Relaxed structures: P63/mmc Re(0001) on R-3m Ba3As2O8(0001)

13 cells of Re(0001) on 3 of Ba3As2O8(0001), with [2-750] along [10-10]; the film is strained by +0.4% and +0.4% in the plane and −0.2% along its normal. The learned potential PET-MAD placed the film on the substrate, for up to three pairs of terminations. DFT then relaxed up to 6 Å on each side of the interface, with the rest of the substrate held and the rest of the film rigid, and the same atoms of each slab alone.

The interface (As18Ba27O72Re78), relaxed in r2SCAN+rVV10:
195
Lattice="0 9.9625 0 -8.6278 -4.9813 0 0 0 48" pbc="T T F"
Ba -5.747 -0.002 7.244
Ba -8.623 4.979 7.244
Ba -2.872 4.979 7.244
O -7.117 -2.513 7.682
O -2.89 0.076 7.672
O -7.248 2.444 7.679
O -1.496 2.444 7.679
O -4.241 2.469 7.682
O -5.766 5.057 7.672
O -0.015 5.057 7.672
O -4.372 7.425 7.679
O -1.365 7.45 7.682
As -2.875 1.66 8.272
As -5.751 6.641 8.272
As 0.001 6.641 8.272
O -5.752 -0.003 9.701
O -2.876 4.978 9.701
O 0 9.959 9.701
Ba -8.626 -1.656 9.759
Ba -2.874 -1.656 9.759
Ba -5.75 3.325 9.759
O -2.876 1.651 9.968
O -5.752 6.632 9.968
O 0 6.632 9.968
As -5.752 0 11.393
As 0 0 11.393
As -2.876 4.981 11.393
O -7.14 -0.802 11.95
O -4.364 -0.801 11.95
O -1.388 -0.801 11.95
O -5.752 1.603 11.95
O 0 1.603 11.95
O -7.24 4.18 11.95
O -4.264 4.18 11.95
O -1.488 4.18 11.95
O -2.876 6.584 11.95
Ba -5.752 -3.321 12.518
Ba -2.876 1.66 12.518
Ba 0 6.642 12.518
Ba -2.876 -1.66 14.165
Ba -5.752 3.321 14.165
Ba 0 3.321 14.165
O -7.24 -4.18 14.733
O -5.752 -1.603 14.733
O -7.14 0.801 14.733
O -4.364 0.802 14.733
O -1.388 0.801 14.733
O -2.876 3.378 14.733
O -4.264 5.783 14.733
O -1.488 5.783 14.733
O 0 8.36 14.733
As -5.752 0 15.312
As 0 0 15.312
As -2.876 4.981 15.312
O -2.876 -1.66 16.743
O -5.752 3.321 16.743
O 0 3.321 16.743
Ba -5.752 -3.321 16.875
Ba -2.876 1.66 16.875
Ba 0 6.642 16.875
O -5.752 0 17.007
O 0 0 17.007
O -2.876 4.981 17.007
As -2.876 -1.66 18.438
As -5.752 3.321 18.438
As 0 3.321 18.438
O -7.24 -2.462 19.017
O -4.264 -2.462 19.017
O -2.876 -0.057 19.017
O -7.14 2.519 19.017
O -4.364 2.519 19.017
O -1.388 2.519 19.017
O -5.752 4.924 19.017
O 0 4.924 19.017
O -1.488 7.501 19.017
Ba -5.752 0 19.586
Ba 0 0 19.586
Ba -2.876 4.981 19.586
Ba -5.752 -3.321 21.232
Ba -2.876 1.66 21.232
Ba 0 6.642 21.232
O -8.587 -3.262 21.782
O -7.225 -0.896 21.79
O -4.283 -0.893 21.785
O -7.118 4.153 21.791
O -4.385 4.154 21.782
O -2.917 6.703 21.785
O -1.491 -0.861 21.942
O -5.754 1.719 21.944
O -1.388 4.12 21.929
As -8.612 -1.674 22.401
As -2.899 -1.671 22.404
As -5.749 3.343 22.405
O -2.851 1.677 23.671
O -0.04 6.618 23.695
Ba -8.366 -4.825 24.072
O -8.413 -1.799 24.075
O -3.119 -1.792 24.076
Ba -5.761 -0.323 24.077
O -5.741 3.59 24.076
Ba -3.11 5.125 24.06
O -5.776 -3.321 25.161
As -2.873 1.663 25.345
As -0.011 6.636 25.374
O -7.331 0.737 25.942
O -4.213 0.798 25.91
O -1.463 0.935 25.934
O -8.482 3.247 25.937
O -2.958 3.248 25.933
O -1.454 5.976 25.971
Ba -2.579 -1.457 26.676
Ba -5.729 2.954 26.668
Ba -0.329 3.478 26.68
As -5.763 -3.321 26.848
O -5.248 -1.806 27.445
O -7.326 -3.637 27.463
O -4.707 5.443 27.454
Re -7.347 -3.68 29.677
Re -5.291 -1.726 29.666
Re -4.624 5.469 29.671
Re -5.979 0.923 29.84
Re -1.981 4.74 29.846
Re -0.004 6.662 29.82
Re -0.682 9.329 29.848
Re -7.963 -0.986 29.88
Re -3.316 0.157 29.861
Re -1.357 2.051 29.861
Re -3.978 2.807 29.859
Re -6.67 3.596 29.881
Re -2.653 7.402 29.883
Re -5.753 -3.291 31.774
Re -8.395 -2.539 31.905
Re -3.782 -1.385 31.907
Re -6.396 -0.623 31.907
Re -1.773 0.528 31.936
Re -4.425 1.306 31.93
Re -7.08 2.068 31.927
Re -2.427 3.216 31.928
Re -5.078 4.008 31.903
Re -7.737 4.779 31.915
Re -0.442 5.144 31.933
Re -3.123 5.889 31.915
Re -1.102 7.816 31.932
Re -7.293 -3.686 34.213
Re -5.314 -1.78 34.215
Re -7.967 -1.008 34.213
Re -3.316 0.139 34.228
Re -5.98 0.906 34.222
Re -1.329 2.064 34.224
Re -3.986 2.822 34.225
Re -6.637 3.589 34.211
Re -1.994 4.749 34.224
Re -4.653 5.511 34.212
Re -0.006 6.66 34.235
Re -2.659 7.427 34.212
Re -0.66 9.34 34.225
Re -5.741 -3.296 36.369
Re -8.396 -2.53 36.369
Re -3.75 -1.381 36.369
Re -6.405 -0.614 36.369
Re -1.759 0.535 36.369
Re -4.414 1.302 36.369
Re -7.069 2.068 36.369
Re -2.423 3.217 36.369
Re -5.077 3.984 36.369
Re -7.732 4.75 36.369
Re -0.432 5.133 36.369
Re -3.087 5.9 36.369
Re -1.095 7.816 36.369
Re -7.29 -3.68 38.628
Re -5.298 -1.764 38.628
Re -7.953 -0.997 38.628
Re -3.307 0.152 38.628
Re -5.962 0.919 38.628
Re -8.617 1.685 38.628
Re -1.316 2.068 38.628
Re -3.971 2.834 38.628
Re -6.626 3.601 38.628
Re -1.98 4.75 38.628
Re -4.635 5.516 38.628
Re -2.644 7.432 38.628
Re -0.653 9.348 38.628
Re -5.74 -3.295 40.735
Re -8.394 -2.529 40.735
Re -3.749 -1.379 40.735
Re -6.403 -0.613 40.735
Re -1.758 0.536 40.735
Re -4.412 1.303 40.735
Re -7.067 2.069 40.735
Re -2.421 3.218 40.735
Re -5.076 3.985 40.735
Re -7.731 4.751 40.735
Re -0.43 5.134 40.735
Re -3.085 5.901 40.735
Re -1.094 7.817 40.735

The strained slab of P63/mmc Re(0001) alone (Re78), relaxed in r2SCAN+rVV10:
78
Lattice="0 9.9625 0 -8.6278 -4.9813 0 0 0 24" pbc="T T F"
Re -7.319 -3.689 6.561
Re -5.328 -1.773 6.561
Re -7.983 -1.006 6.561
Re -3.337 0.143 6.561
Re -5.992 0.909 6.561
Re -1.346 2.059 6.561
Re -4 2.825 6.561
Re -6.655 3.592 6.561
Re -2.01 4.741 6.561
Re -4.664 5.508 6.561
Re -0.018 6.657 6.561
Re -2.673 7.423 6.561
Re -0.682 9.339 6.561
Re -5.765 -3.295 8.64
Re -8.42 -2.529 8.64
Re -3.774 -1.379 8.64
Re -6.429 -0.613 8.64
Re -1.783 0.536 8.64
Re -4.438 1.303 8.64
Re -7.093 2.069 8.64
Re -2.447 3.219 8.64
Re -5.101 3.985 8.64
Re -7.756 4.751 8.64
Re -0.456 5.135 8.64
Re -3.11 5.901 8.64
Re -1.119 7.817 8.64
Re -7.314 -3.706 10.951
Re -5.323 -1.79 10.951
Re -7.978 -1.024 10.951
Re -3.332 0.126 10.951
Re -5.986 0.892 10.951
Re -1.341 2.042 10.951
Re -3.995 2.808 10.951
Re -6.65 3.575 10.951
Re -2.004 4.724 10.951
Re -4.659 5.49 10.951
Re -0.013 6.64 10.951
Re -2.668 7.406 10.951
Re -0.677 9.322 10.951
Re -5.753 -3.31 13.102
Re -8.408 -2.544 13.102
Re -3.762 -1.394 13.102
Re -6.417 -0.628 13.102
Re -1.771 0.522 13.102
Re -4.426 1.288 13.102
Re -7.08 2.054 13.102
Re -2.435 3.204 13.102
Re -5.089 3.97 13.102
Re -7.744 4.737 13.102
Re -0.444 5.12 13.102
Re -3.098 5.886 13.102
Re -1.107 7.802 13.102
Re -7.301 -3.693 15.361
Re -5.31 -1.777 15.361
Re -7.965 -1.011 15.361
Re -3.319 0.139 15.361
Re -5.974 0.905 15.361
Re -1.328 2.055 15.361
Re -3.983 2.821 15.361
Re -6.638 3.587 15.361
Re -1.992 4.737 15.361
Re -4.647 5.503 15.361
Re -0.001 6.653 15.361
Re -2.656 7.419 15.361
Re -0.665 9.335 15.361
Re -5.752 -3.309 17.468
Re -8.406 -2.543 17.468
Re -3.76 -1.393 17.468
Re -6.415 -0.627 17.468
Re -1.77 0.523 17.468
Re -4.424 1.289 17.468
Re -7.079 2.056 17.468
Re -2.433 3.205 17.468
Re -5.088 3.971 17.468
Re -7.743 4.738 17.468
Re -0.442 5.121 17.468
Re -3.097 5.887 17.468
Re -1.106 7.803 17.468
